SrPd2Sn2 (C2/m)

This crystal was modelled from BaPd2Sn2 (C2/m; itself a constructed crystal) by replacing Ba by Sr.

The geometry is from r2SCAN (our DFT code, 500 eV cutoff) under symmetry constraints. Values from the hybrid HSE06 (our DFT code) follow a separate relaxation.

Computing times, on virtual CPUs of a shared AMD EPYC server
Method | k-points | One run
r2SCAN (our DFT code) | 8×8×8 | 1.9 min on 1 CPU
r2SCAN+SOC (our DFT code) | 8×8×8 | 2.6 min on 2 CPUs
HSE06 (our DFT code) | 7×7×7 | 83 s on 6 CPUs
HSEsol (our DFT code) | 7×7×7 | 85 s on 4 CPUs
One run is the wall time to compute the 5-atom cell from scratch, at fixed geometry with those k-points, plus any analysis of its bands, orbitals and charges, which differs between methods.

The plasma energy is the unscreened one, from the bands' slopes on the Fermi surface, which was sampled on a fine grid of its own, and not on the k-mesh. It is not the plasmon's energy, which is shifted by transitions between bands. Among metals that have been measured, Drude fits to optical data mostly come within 10% of such values for simple and noble metals. They are up to about 40% lower for transition metals and their compounds, and lower still for strongly correlated ones. The mean over directions is a root mean square. The product ρλ of resistivity and mean free path follows from the Fermi surface alone, which was sampled on a fine grid of its own, and not on the k-mesh. It assumes one mean free path λ for all electrons, and gives neither ρ nor λ by itself. The smaller it is, the less resistivity a thin film's or wire's surfaces add. As a guide to real films it is rough: among metals that have been measured, fits to resistivity against thickness match it for some, and are larger for most, at times tenfold. The mean over directions is a harmonic one. HSE06 tends to make a metal's bands too wide and its moments too large, so a GGA is often nearer to measurement.

Property | r2SCAN | HSE06
Formation energy (eV/atom) | −0.740 | −0.822
Volume per atom (Å³) | 23.90 | 23.96
Drude plasma energy (mean over directions), in eV | 4.94 | n/a
Resistivity times mean free path, ρλ (mean over directions), in 10⁻¹⁶ Ω m² | 15.8 | n/a

It has no band gap in r2SCAN, and the states at the Fermi level are mainly Sn p and Pd d. It has none in HSE06 or HSEsol either. GAM in the program VASP disagrees on the formation energy, giving −0.478 eV/atom.

At 0 K, PBEsol in our DFT code finds an imaginary vibration in a supercell of 135 atoms, which may only come from too few k-points.

data_SrPd2Sn2
_symmetry_space_group_name_H-M 'C2/m'
_symmetry_Int_Tables_number 12
_cell_length_a 11.219
_cell_length_b 4.685
_cell_length_c 4.893
_cell_angle_alpha 90
_cell_angle_beta 111.67
_cell_angle_gamma 90
loop_
_atom_site_label
_atom_site_fract_x
_atom_site_fract_y
_atom_site_fract_z
Pd1 0.7496 0 0.1853
Sn1 0.357 0 0.4006
Sr1 0 0 0